Relaxed point defects in Nb4Ni5Sn5 (I-4)

Each is one defect in a periodic cell, named by the atoms that it adds and removes. Nearby atoms may have rearranged, and its site needn't be the most stable one. Unless it was free, the lattice is the bulk crystal's, which may come from another functional.

One Sn vacancy (Nb16Ni20Sn19, charge -4), relaxed in r2SCAN:
55
Lattice="9.3599 0 -5.9487 0 -9.3599 -5.9487 0 9.3599 -5.9487" pbc="T T T"
Ni 8.327 2.694 -15.07
Ni 6.687 -0.997 -14.738
Nb 5.602 -2.802 -13.375
Sn 4.743 0.026 -13.399
Nb 7.656 0.956 -13.427
Sn 6.765 3.832 -13.434
Sn 8.523 -2.065 -13.347
Ni 3.697 -1.973 -12.044
Ni 5.707 1.998 -12.043
Ni 7.366 -3.694 -11.78
Ni 9.348 -0.068 -11.849
Ni 7.383 5.691 -11.765
Sn 7.314 -8.525 -10.456
Sn 7.324 0.836 -10.459
Nb 6.519 -5.601 -10.445
Sn 9.358 -4.706 -10.415
Nb 2.807 -3.741 -10.436
Sn 5.521 -2.642 -10.376
Nb 8.427 -1.906 -10.377
Sn 2.047 -0.845 -10.449
Sn 3.838 2.648 -10.379
Nb 6.556 3.753 -10.447
Sn 5.529 6.733 -10.376
Nb 8.452 7.494 -10.38
Nb 0.929 1.856 -10.31
Ni 0.993 -2.692 -9.062
Ni 8.355 2.689 -9.059
Ni 4.673 -4.674 -8.915
Ni 4.671 4.686 -8.938
Ni 6.659 -1.005 -8.795
Ni 2.715 0.996 -8.806
Sn 2.63 -3.789 -7.468
Nb 1.815 -0.794 -7.457
Nb 7.487 0.925 -7.459
Sn 6.669 3.814 -7.487
Sn 2.637 5.512 -7.47
Nb 1.888 8.442 -7.463
Sn 0.852 -7.317 -7.405
Nb 3.765 -6.539 -7.416
Nb 5.602 -2.815 -7.409
Sn 8.519 -2.03 -7.396
Sn 4.675 -0.011 -7.441
Nb 3.655 2.771 -7.406
Ni 3.685 -1.972 -6.069
Ni 5.656 1.968 -6.084
Ni 1.988 -5.663 -5.824
Ni 2.002 3.685 -5.79
Nb 2.805 -3.758 -4.483
Sn 2.049 -0.849 -4.488
Nb 0.911 1.847 -4.532
Sn 0.007 4.66 -4.472
Sn 3.82 2.627 -4.425
Ni 0.989 -2.711 -3.099
Ni 2.714 0.992 -2.838
Ni 0.005 -0.005 -0.012

Nb in place of one Ni atom (Nb17Ni19Sn20, charge +3), loosely relaxed in r2SCAN:
56
Lattice="9.3599 0 -5.9487 0 -9.3599 -5.9487 0 9.3599 -5.9487" pbc="T T T"
Ni 8.318 2.726 -15.002
Ni 6.565 -0.98 -14.715
Nb 5.545 -2.823 -13.401
Sn 4.642 0.049 -13.393
Nb 7.45 0.939 -13.41
Sn 6.656 3.831 -13.441
Sn 8.49 -2.017 -13.35
Ni 3.62 -1.97 -12.106
Ni 5.635 1.993 -12.031
Ni 9.304 0.034 -11.913
Ni 7.334 -3.667 -11.81
Ni 7.269 5.637 -11.787
Nb 0.633 -0.562 -11.447
Sn 7.429 -8.538 -10.453
Sn 9.307 -4.675 -10.491
Nb 2.773 -3.747 -10.502
Nb 6.52 -5.593 -10.444
Sn 5.535 -2.666 -10.399
Nb 8.407 -1.841 -10.403
Sn 7.268 0.855 -10.43
Sn 3.821 2.706 -10.388
Nb 6.538 3.754 -10.424
Sn 9.33 4.698 -10.427
Sn 5.387 6.733 -10.39
Nb 0.934 1.965 -10.32
Nb 8.186 7.396 -10.329
Sn 3.084 -0.808 -10.069
Ni 1.005 -2.496 -9.209
Ni 4.625 -4.65 -8.962
Ni 8.362 2.667 -9.022
Ni 4.655 4.692 -8.92
Ni 6.636 -1.002 -8.776
Ni 2.724 1.123 -8.717
Nb 1.912 8.389 -7.709
Nb 3.726 -6.518 -7.453
Sn 2.55 -3.796 -7.541
Nb 1.815 -0.844 -7.457
Sn 6.747 3.833 -7.48
Sn 2.56 5.508 -7.536
Nb 5.549 -2.819 -7.422
Sn 8.516 -2.137 -7.422
Nb 7.557 0.85 -7.423
Sn 0.796 2.101 -7.368
Nb 3.785 2.872 -7.375
Sn 0.866 -7.428 -7.335
Sn 4.693 0.021 -7.331
Ni 3.608 -1.976 -6.131
Ni 5.718 1.978 -6.067
Ni 1.951 -5.658 -5.88
Ni 1.952 3.716 -5.821
Nb 2.751 -3.765 -4.551
Sn 2 -0.822 -4.583
Sn 3.82 2.655 -4.451
Nb 0.885 1.888 -4.435
Ni 0.949 -2.731 -3.22
Ni 2.69 1.041 -2.914

Ni in place of one Sn atom (Nb16Ni21Sn19, charge +2, atomic moments summing to 1.9 μB), loosely relaxed in r2SCAN:
56
Lattice="9.3599 0 -5.9487 0 -9.3599 -5.9487 0 9.3599 -5.9487" pbc="T T T"
Ni 8.443 2.856 -15.057
Ni 6.687 -0.96 -14.731
Sn 4.685 0.001 -13.384
Nb 7.517 0.986 -13.441
Sn 6.714 3.863 -13.425
Nb 5.64 -2.808 -13.348
Sn 8.527 -2.034 -13.347
Ni 3.692 -1.996 -12.051
Ni 5.676 2.002 -12.053
Ni 7.368 5.687 -11.757
Ni 7.45 -3.707 -11.716
Sn 2.063 -0.849 -10.465
Sn 7.304 0.852 -10.466
Sn 7.348 -8.475 -10.444
Nb 6.523 -5.569 -10.44
Nb 2.81 -3.765 -10.436
Sn 5.519 -2.627 -10.375
Nb 8.424 -1.856 -10.385
Nb 0.944 1.857 -10.387
Sn 3.85 2.629 -10.374
Nb 6.556 3.768 -10.436
Sn 5.528 6.755 -10.363
Nb 8.446 7.493 -10.385
Ni 0.997 -2.69 -9.066
Ni 8.366 2.693 -9.067
Ni 4.669 -4.682 -8.924
Ni 4.695 4.685 -8.922
Ni 6.658 -0.992 -8.801
Ni 2.708 0.996 -8.8
Sn 2.614 -3.837 -7.476
Nb 1.871 -0.917 -7.468
Nb 7.494 0.918 -7.469
Sn 6.752 3.838 -7.475
Sn 2.652 5.504 -7.476
Nb 1.85 8.378 -7.49
Sn 0.837 -7.324 -7.399
Nb 3.728 -6.552 -7.402
Nb 5.583 -2.805 -7.412
Sn 8.496 -2.05 -7.396
Sn 4.682 0.001 -7.423
Sn 0.87 2.053 -7.398
Nb 3.784 2.808 -7.411
Ni 3.669 -1.994 -6.07
Ni 5.695 1.993 -6.07
Ni 0 0.001 -5.954
Ni 1.922 -5.657 -5.769
Ni 1.997 3.678 -5.81
Ni 0.004 -4.675 -4.574
Nb 2.835 -3.791 -4.492
Sn 2.022 -0.882 -4.495
Sn 0.004 4.682 -4.468
Nb 0.919 1.867 -4.438
Sn 3.836 2.606 -4.415
Ni 0.921 -2.85 -3.153
Ni 2.679 0.964 -2.834
Ni 0.008 -0.002 -0.005

Ni in place of one Sn atom (Nb16Ni21Sn19, charge +1, atomic moments summing to 1 μB), loosely relaxed in r2SCAN:
56
Lattice="9.3599 0 -5.9487 0 -9.3599 -5.9487 0 9.3599 -5.9487" pbc="T T T"
Ni 8.43 2.838 -15.048
Ni 6.684 -0.964 -14.735
Nb 5.635 -2.807 -13.351
Sn 4.684 0.001 -13.384
Nb 7.515 0.981 -13.438
Sn 6.718 3.861 -13.424
Sn 8.525 -2.036 -13.345
Ni 3.688 -1.995 -12.048
Ni 5.679 1.998 -12.048
Ni 9.359 0 -11.904
Ni 7.37 5.687 -11.754
Ni 7.435 -3.697 -11.723
Sn 2.056 -0.842 -10.466
Sn 7.312 0.846 -10.464
Sn 7.352 -8.474 -10.446
Nb 6.549 -5.567 -10.438
Nb 2.81 -3.763 -10.434
Sn 5.52 -2.631 -10.372
Nb 8.428 -1.88 -10.385
Nb 0.937 1.883 -10.387
Sn 3.847 2.632 -10.373
Nb 6.556 3.766 -10.434
Sn 5.521 6.746 -10.362
Nb 8.443 7.494 -10.385
Ni 0.999 -2.69 -9.066
Ni 8.366 2.694 -9.067
Ni 4.673 -4.682 -8.922
Ni 4.692 4.684 -8.922
Ni 6.66 -0.994 -8.797
Ni 2.706 0.997 -8.797
Sn 2.618 -3.84 -7.473
Nb 1.873 -0.919 -7.468
Nb 7.493 0.921 -7.469
Sn 6.748 3.842 -7.473
Sn 2.647 5.504 -7.477
Nb 1.852 8.382 -7.49
Sn 0.841 -7.322 -7.397
Nb 3.734 -6.553 -7.405
Nb 5.589 -2.804 -7.41
Sn 8.502 -2.051 -7.397
Sn 4.683 0.002 -7.425
Sn 0.864 2.052 -7.399
Nb 3.777 2.806 -7.411
Ni 3.67 -1.992 -6.074
Ni 5.695 1.993 -6.074
Ni 1.936 -5.662 -5.776
Ni 1.997 3.677 -5.807
Ni 0.004 -4.68 -4.588
Nb 2.811 -3.791 -4.491
Sn 2.017 -0.883 -4.498
Sn 0.005 4.682 -4.467
Nb 0.922 1.868 -4.438
Sn 3.844 2.614 -4.415
Ni 0.93 -2.835 -3.149
Ni 2.683 0.967 -2.838
Ni 0.009 0 -0.007

Ni in place of one Sn atom (Nb16Ni21Sn19, charge -1, atomic moments summing to 2.7 μB), loosely relaxed in r2SCAN:
56
Lattice="9.3599 0 -5.9487 0 -9.3599 -5.9487 0 9.3599 -5.9487" pbc="T T T"
Ni 8.404 2.707 -14.954
Ni 6.669 -0.973 -14.718
Nb 5.588 -2.79 -13.354
Sn 4.692 0.03 -13.38
Nb 7.568 0.955 -13.384
Sn 6.724 3.855 -13.407
Sn 8.505 -2.051 -13.334
Ni 3.663 -1.97 -12.026
Ni 5.67 2.011 -12.027
Ni 9.346 -9.336 -11.885
Ni 9.333 0.001 -11.872
Ni 7.358 -3.674 -11.748
Ni 7.358 5.71 -11.747
Nb 2.771 -3.765 -10.451
Sn 7.313 -8.484 -10.422
Nb 6.549 -5.594 -10.405
Sn 9.353 -4.666 -10.397
Sn 5.499 -2.627 -10.361
Nb 8.416 -1.858 -10.372
Sn 2.036 -0.821 -10.433
Sn 7.282 0.858 -10.432
Sn 3.821 2.656 -10.371
Nb 6.528 3.781 -10.426
Sn 9.337 4.69 -10.397
Sn 5.507 6.764 -10.361
Nb 8.427 7.519 -10.371
Nb 0.919 1.892 -10.342
Ni 0.985 -2.676 -9.056
Ni 8.336 2.71 -9.053
Ni 4.661 -4.668 -8.92
Ni 4.661 4.703 -8.923
Ni 6.638 -0.983 -8.776
Ni 2.645 1.061 -8.759
Sn 2.623 -3.793 -7.473
Sn 6.693 3.849 -7.463
Sn 2.612 5.538 -7.476
Nb 1.857 8.468 -7.45
Sn 0.824 -7.291 -7.397
Nb 3.736 -6.531 -7.41
Nb 5.583 -2.792 -7.398
Sn 8.5 -2.016 -7.383
Nb 1.814 -0.825 -7.441
Sn 4.655 0.023 -7.425
Nb 7.473 0.943 -7.444
Ni 0.83 1.894 -7.39
Nb 3.713 2.82 -7.412
Ni 3.659 -1.951 -6.074
Ni 5.658 2.004 -6.062
Ni 1.916 3.644 -5.872
Ni 1.973 -5.651 -5.812
Nb 2.797 -3.735 -4.481
Sn 2.031 -0.827 -4.485
Nb 0.88 1.859 -4.49
Sn 3.801 2.653 -4.429
Ni 0.977 -2.675 -3.096
Ni 2.677 1.021 -2.84

Ni in place of one Sn atom (Nb16Ni21Sn19, charge -3, atomic moments summing to 1 μB), loosely relaxed in r2SCAN:
56
Lattice="9.3599 0 -5.9487 0 -9.3599 -5.9487 0 9.3599 -5.9487" pbc="T T T"
Ni 8.375 2.701 -14.994
Ni 6.671 -0.976 -14.721
Nb 5.588 -2.785 -13.357
Sn 4.707 0.04 -13.382
Nb 7.612 0.97 -13.385
Sn 6.745 3.856 -13.413
Sn 8.507 -2.051 -13.328
Ni 3.672 -1.967 -12.031
Ni 5.682 2.024 -12.033
Ni 9.347 -9.339 -11.887
Ni 7.353 -3.683 -11.757
Ni 9.304 -0.048 -11.811
Ni 7.359 5.718 -11.747
Sn 7.31 -8.489 -10.429
Nb 6.532 -5.599 -10.411
Sn 9.348 -4.679 -10.393
Nb 2.782 -3.752 -10.438
Sn 5.499 -2.634 -10.362
Nb 8.405 -1.875 -10.362
Sn 2.039 -0.828 -10.441
Sn 7.282 0.859 -10.431
Sn 3.828 2.679 -10.384
Nb 6.534 3.786 -10.43
Sn 9.343 4.689 -10.409
Sn 5.504 6.766 -10.36
Nb 8.431 7.525 -10.365
Nb 0.929 1.882 -10.305
Ni 0.974 -2.669 -9.057
Ni 8.332 2.718 -9.051
Ni 4.661 -4.661 -8.905
Ni 4.654 4.712 -8.924
Ni 6.636 -0.986 -8.775
Ni 2.722 1.038 -8.824
Sn 2.617 -3.763 -7.467
Nb 1.782 -0.726 -7.454
Sn 6.662 3.841 -7.467
Sn 2.608 5.527 -7.467
Nb 1.865 8.462 -7.453
Sn 0.83 -7.299 -7.398
Nb 3.739 -6.52 -7.411
Nb 5.582 -2.792 -7.395
Sn 8.501 -2.007 -7.378
Sn 4.657 0.016 -7.432
Nb 7.47 0.948 -7.446
Ni 0.823 1.786 -7.374
Nb 3.657 2.797 -7.411
Ni 3.661 -1.939 -6.065
Ni 5.648 1.994 -6.063
Ni 1.967 -5.64 -5.818
Ni 1.953 3.661 -5.826
Nb 2.787 -3.728 -4.481
Sn 2.024 -0.827 -4.481
Nb 0.877 1.869 -4.529
Sn 3.804 2.656 -4.419
Ni 0.973 -2.68 -3.09
Ni 2.69 1.014 -2.836

One interstitial Nb atom (Nb41Ni50Sn50, charge +3), relaxed in r2SCAN:
141
Lattice="-9.3599 9.3599 5.9487 4.68 14.0399 2.9744 -9.3599 0 -11.8975" pbc="T T T"
Nb -8.456 1.872 -10.379
Sn -9.372 4.678 -10.4
Ni -10.383 2.68 -9.031
Ni -8.369 6.677 -9.048
Ni -6.673 10.362 -8.789
Sn -6.749 5.524 -7.478
Nb -7.496 8.441 -7.455
Nb -11.232 10.28 -7.455
Sn -6.737 14.883 -7.479
Sn -8.525 2.056 -7.391
Nb -5.63 2.804 -7.41
Nb -13.122 6.546 -7.406
Sn -10.209 7.312 -7.387
Sn -4.687 9.37 -7.442
Sn -8.519 11.409 -7.408
Nb -5.593 12.178 -7.423
Ni -15.042 7.38 -6.082
Ni -5.659 7.36 -6.089
Ni -13.033 11.362 -6.066
Ni -3.673 11.358 -6.091
Ni -9.358 9.377 -5.93
Ni -9.364 18.703 -5.927
Ni -7.366 3.679 -5.814
Ni -11.358 5.674 -5.804
Ni -7.366 13.03 -5.824
Ni -11.366 15.049 -5.825
Sn -9.368 14.037 -4.613
Sn -9.346 4.692 -4.465
Nb -6.529 5.6 -4.491
Sn -3.781 6.691 -4.46
Sn -7.292 8.507 -4.508
Sn -2.057 10.213 -4.501
Sn -11.379 10.255 -4.465
Nb -12.192 13.129 -4.501
Nb -2.807 13.123 -4.489
Nb -15.927 14.964 -4.49
Nb -6.54 14.951 -4.497
Sn -7.345 17.834 -4.456
Sn -11.416 19.579 -4.506
Sn -5.519 2.626 -4.413
Sn -13.197 6.758 -4.418
Nb -10.276 7.504 -4.434
Nb -8.423 11.226 -4.448
Sn -14.9 11.991 -4.427
Sn -5.509 11.986 -4.441
Sn -13.22 16.096 -4.437
Nb -10.3 16.855 -4.45
Ni -8.349 6.675 -3.109
Ni -0.999 12.045 -3.106
Ni -4.658 4.679 -2.985
Ni -10.295 12.18 -3.001
Ni -4.661 14.026 -2.995
Ni -14.067 14.052 -2.993
Ni -8.428 15.899 -2.999
Ni -2.672 8.343 -2.862
Ni -6.638 10.353 -2.871
Ni -12.078 17.728 -2.873
Ni -12.034 8.38 -2.835
Ni -16.037 10.369 -2.841
Nb -1.875 0.906 -1.502
Sn -2.622 3.828 -1.51
Sn -6.726 5.508 -1.533
Nb -3.75 6.537 -1.467
Nb -7.47 8.408 -1.513
Sn -4.664 9.343 -1.501
Sn -14.049 9.356 -1.492
Nb -11.238 10.259 -1.483
Nb -1.868 10.274 -1.511
Nb -5.574 12.159 -1.487
Sn -12.161 13.147 -1.531
Sn -2.612 13.198 -1.527
Nb -9.36 14.042 -1.484
Sn -6.557 14.937 -1.53
Nb -13.141 15.924 -1.49
Nb -3.727 15.922 -1.455
Nb -7.476 17.827 -1.482
Nb -11.238 19.677 -1.52
Sn -11.986 22.577 -1.531
Sn -10.194 7.296 -1.447
Sn -0.842 7.307 -1.433
Sn -8.462 11.241 -1.447
Sn -10.257 16.843 -1.443
Ni -5.674 7.357 -0.139
Ni -13.05 11.321 -0.108
Ni -3.698 11.356 -0.143
Ni -5.668 16.762 -0.105
Ni -9.372 9.347 0.019
Ni -0.007 9.361 0.005
Ni -7.512 13.107 0.028
Ni -11.21 14.974 0.027
Ni -9.34 18.742 0.021
Ni -1.994 5.68 0.136
Ni 1.982 13.028 0.142
Ni -1.99 15.043 0.135
Sn -7.294 8.508 1.446
Sn -2.071 10.202 1.449
Nb -2.818 3.757 1.477
Nb -6.542 5.592 1.461
Sn -3.837 6.722 1.533
Nb -0.924 7.498 1.519
Sn 2.049 8.517 1.456
Sn -11.435 10.185 1.468
Nb -8.455 11.209 1.529
Nb 0.91 11.222 1.515
Sn -5.576 12.03 1.487
Nb -12.168 13.104 1.476
Nb -2.823 13.117 1.46
Sn -0.01 14.034 1.492
Nb -6.55 14.979 1.472
Sn -3.83 16.09 1.535
Nb -10.263 16.873 1.528
Nb -0.913 16.855 1.512
Sn -7.286 17.894 1.47
Nb -8.431 20.6 1.519
Sn -9.363 14.04 1.638
Ni -10.368 12.033 2.849
Ni -1.014 12.042 2.845
Ni -8.356 16.045 2.849
Ni 0.997 16.028 2.849
Ni -4.707 14.036 2.961
Ni 4.676 14.038 2.974
Ni -2.694 8.357 3.113
Ni -6.683 10.379 3.085
Ni -2.691 17.717 3.107
Ni -6.667 19.731 3.114
Nb -7.495 8.454 4.432
Sn -2.643 13.201 4.407
Sn -6.741 14.884 4.431
Sn -4.684 9.369 4.453
Sn -8.524 11.406 4.512
Nb -5.604 12.175 4.482
Nb -3.777 15.909 4.477
Sn -0.851 16.669 4.493
Nb -7.494 17.814 4.45
Sn -4.677 18.722 4.462
Sn -8.52 20.773 4.505
Nb -5.599 21.531 4.496
Ni -5.693 16.734 5.814
Ni -3.675 20.716 5.814
Ni -7.383 13.036 6.078
Sn -5.523 21.339 7.472

One interstitial Sn atom (Nb40Ni50Sn51, charge +2), relaxed in r2SCAN:
141
Lattice="-9.3599 9.3599 5.9487 4.68 14.0399 2.9744 -9.3599 0 -11.8975" pbc="T T T"
Ni -9.359 0.006 -11.889
Nb -8.429 1.853 -10.397
Ni -10.341 2.735 -9.015
Ni -8.385 6.63 -9.013
Ni -6.674 10.363 -8.786
Sn -6.538 5.585 -7.483
Nb -11.246 10.336 -7.47
Sn -6.721 14.908 -7.459
Sn -8.453 1.856 -7.398
Nb -5.571 2.799 -7.429
Sn -9.364 4.681 -7.439
Nb -13.145 6.562 -7.426
Sn -10.263 7.506 -7.39
Nb -7.477 8.472 -7.445
Sn -4.667 9.368 -7.446
Sn -8.52 11.435 -7.397
Nb -5.596 12.179 -7.412
Ni -15.035 7.363 -6.088
Ni -5.659 7.406 -6.055
Ni -3.671 11.341 -6.085
Ni -13.041 11.367 -6.086
Ni -7.416 3.702 -5.861
Ni -11.308 5.662 -5.857
Ni -9.348 9.4 -5.929
Ni -7.36 13.048 -5.814
Ni -11.364 15.047 -5.821
Nb -6.536 5.61 -4.477
Sn -7.301 8.528 -4.49
Sn -11.419 10.214 -4.502
Sn -2.045 10.182 -4.505
Nb -12.165 13.123 -4.489
Nb -2.786 13.066 -4.493
Sn -9.37 14.033 -4.472
Nb -6.558 14.933 -4.473
Nb -15.896 14.953 -4.5
Sn -7.503 17.817 -4.502
Sn -11.427 19.565 -4.504
Sn -5.548 2.643 -4.448
Sn -13.175 6.721 -4.438
Sn -3.824 6.736 -4.419
Nb -10.273 7.516 -4.421
Nb -8.434 11.239 -4.43
Sn -14.876 11.985 -4.433
Sn -5.516 11.973 -4.425
Sn -13.209 16.095 -4.418
Nb -10.327 16.837 -4.436
Sn -9.362 4.68 -4.295
Ni -8.351 6.689 -3.096
Ni -10.36 12.047 -3.105
Ni -0.991 12.028 -3.107
Ni -8.38 15.991 -3.086
Ni -4.692 4.682 -2.986
Ni -14.005 14.028 -2.992
Ni -4.687 14.006 -2.957
Ni -15.988 10.335 -2.871
Ni -12.035 8.351 -2.849
Ni -2.686 8.353 -2.839
Ni -6.671 10.365 -2.838
Ni -12.044 17.718 -2.845
Nb -1.87 0.919 -1.51
Sn -2.639 3.838 -1.537
Sn -6.735 5.527 -1.52
Nb -3.774 6.55 -1.468
Sn -0.845 7.307 -1.451
Nb -7.494 8.455 -1.501
Sn -14.026 9.34 -1.49
Sn -4.677 9.36 -1.489
Nb -11.224 10.276 -1.511
Nb -1.862 10.272 -1.511
Nb -5.599 12.166 -1.457
Sn -11.97 13.199 -1.524
Sn -2.616 13.186 -1.53
Sn -6.741 14.868 -1.519
Nb -13.07 15.925 -1.451
Nb -7.5 17.788 -1.498
Nb -11.215 19.634 -1.516
Sn -11.979 22.541 -1.531
Sn -10.2 7.307 -1.437
Sn -8.519 11.415 -1.445
Nb -3.767 15.886 -1.449
Sn -10.196 16.663 -1.445
Ni -5.689 7.372 -0.133
Ni -13.044 11.354 -0.137
Ni -3.676 11.353 -0.136
Ni -5.691 16.707 -0.122
Ni -9.364 9.363 0.003
Ni -0.003 9.354 0.013
Ni -9.349 18.712 -0.007
Ni -2.013 5.691 0.121
Ni -7.37 13.03 0.139
Ni 1.988 13.04 0.133
Ni -11.34 15.041 0.14
Ni -1.996 15.053 0.118
Sn -0.003 4.68 1.315
Nb -2.834 3.766 1.445
Sn -11.421 10.203 1.449
Sn -2.055 10.221 1.444
Nb -6.567 5.601 1.457
Sn -3.853 6.741 1.518
Nb -0.934 7.51 1.5
Sn -7.31 8.517 1.454
Sn 2.04 8.5 1.471
Nb -8.445 11.223 1.513
Nb 0.919 11.231 1.514
Sn -5.521 11.978 1.523
Nb -12.175 13.121 1.46
Nb -2.815 13.131 1.455
Sn -9.36 14.033 1.494
Sn -0.001 14.048 1.477
Nb -6.551 14.944 1.468
Sn -3.84 16.086 1.531
Nb -10.268 16.852 1.516
Nb -0.923 16.858 1.505
Sn -7.303 17.869 1.461
Nb -8.432 20.577 1.508
Ni -10.369 12.046 2.845
Ni -1.004 12.068 2.838
Ni -8.358 16.027 2.848
Ni 1 16.041 2.848
Ni -4.714 4.692 2.953
Ni -4.682 14.04 2.971
Ni -2.726 8.384 3.081
Ni -6.673 10.363 3.106
Ni -2.698 17.716 3.1
Ni -6.671 19.72 3.109
Nb -7.497 8.442 4.438
Sn -2.632 13.219 4.417
Sn -6.732 14.884 4.418
Nb -7.496 17.801 4.446
Sn -4.689 9.372 4.464
Sn -8.518 11.407 4.492
Nb -5.594 12.178 4.473
Nb -3.773 15.912 4.487
Sn -0.858 16.667 4.494
Sn -4.689 18.72 4.467
Sn -8.513 20.766 4.505
Nb -5.6 21.538 4.49
Ni -5.693 16.723 5.827
Ni -3.687 20.714 5.819
Ni -7.357 13.027 6.067
Sn -5.529 21.352 7.478

One interstitial Sn atom (Nb40Ni50Sn51, charge +3, atomic moments summing to 0.9 μB), relaxed in r2SCAN:
141
Lattice="-9.3599 9.3599 5.9487 4.68 14.0399 2.9744 -9.3599 0 -11.8975" pbc="T T T"
Nb -8.455 1.872 -10.382
Sn -9.37 4.679 -10.402
Ni -8.367 6.674 -9.051
Ni -10.378 2.681 -9.038
Ni -6.675 10.362 -8.789
Sn -6.748 5.524 -7.477
Nb -7.497 8.441 -7.457
Nb -11.23 10.278 -7.458
Sn -6.734 14.883 -7.48
Sn -8.528 2.056 -7.39
Nb -5.646 2.798 -7.409
Nb -13.122 6.551 -7.406
Sn -10.209 7.31 -7.391
Sn -4.689 9.373 -7.435
Sn -8.519 11.408 -7.406
Nb -5.594 12.178 -7.423
Ni -15.043 7.388 -6.084
Ni -5.669 7.359 -6.087
Ni -13.037 11.362 -6.071
Ni -3.679 11.366 -6.087
Ni -9.36 9.368 -5.935
Ni -9.36 18.71 -5.932
Ni -7.362 3.677 -5.815
Ni -11.357 5.678 -5.808
Ni -7.358 13.027 -5.825
Ni -11.373 15.051 -5.824
Sn -9.365 14.039 -4.639
Sn -9.346 4.688 -4.468
Nb -6.533 5.593 -4.49
Sn -7.296 8.499 -4.506
Sn -11.394 10.237 -4.478
Sn -2.06 10.215 -4.502
Nb -8.427 11.21 -4.45
Nb -12.198 13.127 -4.505
Nb -2.807 13.123 -4.489
Nb -15.927 14.961 -4.49
Nb -6.535 14.95 -4.503
Nb -10.296 16.871 -4.45
Sn -7.329 17.849 -4.468
Sn -11.415 19.583 -4.503
Sn -5.515 2.62 -4.417
Sn -3.803 6.712 -4.445
Sn -13.2 6.758 -4.42
Nb -10.276 7.498 -4.435
Sn -14.9 11.985 -4.427
Sn -5.515 11.981 -4.435
Sn -13.215 16.105 -4.432
Ni -8.35 6.661 -3.11
Ni -1.001 12.046 -3.105
Ni -4.662 4.673 -2.984
Ni -10.327 12.117 -3.046
Ni -4.652 14.026 -2.991
Ni -14.071 14.053 -2.996
Ni -8.399 15.964 -3.044
Ni -2.673 8.346 -2.853
Ni -6.629 10.336 -2.87
Ni -12.085 17.742 -2.868
Ni -12.036 8.372 -2.838
Ni -16.045 10.368 -2.843
Nb -1.871 0.902 -1.507
Sn -2.621 3.826 -1.511
Sn -6.724 5.5 -1.531
Nb -3.75 6.535 -1.464
Nb -7.465 8.385 -1.518
Sn -4.665 9.338 -1.491
Sn -14.051 9.353 -1.496
Nb -11.239 10.249 -1.494
Nb -1.865 10.275 -1.511
Nb -5.569 12.156 -1.483
Sn -12.184 13.137 -1.529
Sn -2.61 13.198 -1.525
Sn -9.361 14.039 -1.486
Sn -6.536 14.946 -1.531
Nb -13.147 15.924 -1.481
Nb -7.476 17.834 -1.489
Nb -11.245 19.696 -1.521
Sn -11.992 22.58 -1.531
Sn -10.194 7.29 -1.448
Sn -0.839 7.306 -1.434
Sn -8.452 11.211 -1.447
Nb -3.711 15.923 -1.449
Sn -10.264 16.869 -1.442
Ni -5.671 7.347 -0.134
Ni -13.056 11.313 -0.111
Ni -3.689 11.356 -0.138
Ni -5.66 16.765 -0.104
Ni -0.004 0.001 -0.003
Ni -9.368 9.329 0.019
Ni -0.005 9.361 0.004
Ni -9.346 18.756 0.022
Ni -1.992 5.678 0.136
Ni 1.989 13.029 0.14
Ni -7.438 13.072 0.069
Ni -11.281 15.009 0.072
Ni -1.981 15.04 0.14
Sn -7.294 8.503 1.444
Sn -2.064 10.203 1.449
Nb -2.817 3.76 1.473
Nb -6.541 5.59 1.464
Sn -3.833 6.726 1.532
Nb -0.921 7.498 1.518
Sn 2.05 8.517 1.455
Sn -11.424 10.185 1.458
Nb -8.447 11.201 1.529
Nb 0.913 11.221 1.514
Sn -5.556 12.009 1.497
Nb -12.18 13.106 1.478
Nb -2.815 13.119 1.46
Sn -0.001 14.032 1.496
Nb -6.534 14.972 1.475
Sn -3.822 16.096 1.531
Nb -10.27 16.879 1.531
Nb -0.907 16.851 1.516
Sn -7.297 17.889 1.463
Nb -8.433 20.6 1.52
Sn -9.359 14.039 1.664
Ni -10.37 12.027 2.849
Ni -1.011 12.045 2.845
Ni -8.35 16.048 2.85
Ni 1.003 16.027 2.849
Ni -4.695 14.04 2.962
Ni -2.692 8.359 3.11
Ni -6.678 10.375 3.09
Ni -2.685 17.712 3.111
Ni -6.67 19.726 3.113
Nb -7.496 8.453 4.429
Sn -2.639 13.198 4.411
Sn -6.737 14.887 4.431
Nb -7.495 17.816 4.449
Sn -4.681 9.369 4.452
Sn -8.521 11.408 4.507
Nb -5.603 12.177 4.483
Nb -3.775 15.909 4.482
Sn -0.846 16.665 4.496
Sn -4.676 18.719 4.461
Sn -8.519 20.775 4.505
Nb -5.599 21.525 4.494
Ni -5.692 16.732 5.816
Ni -3.674 20.713 5.813
Ni -7.379 13.036 6.077
Sn -5.521 21.336 7.473
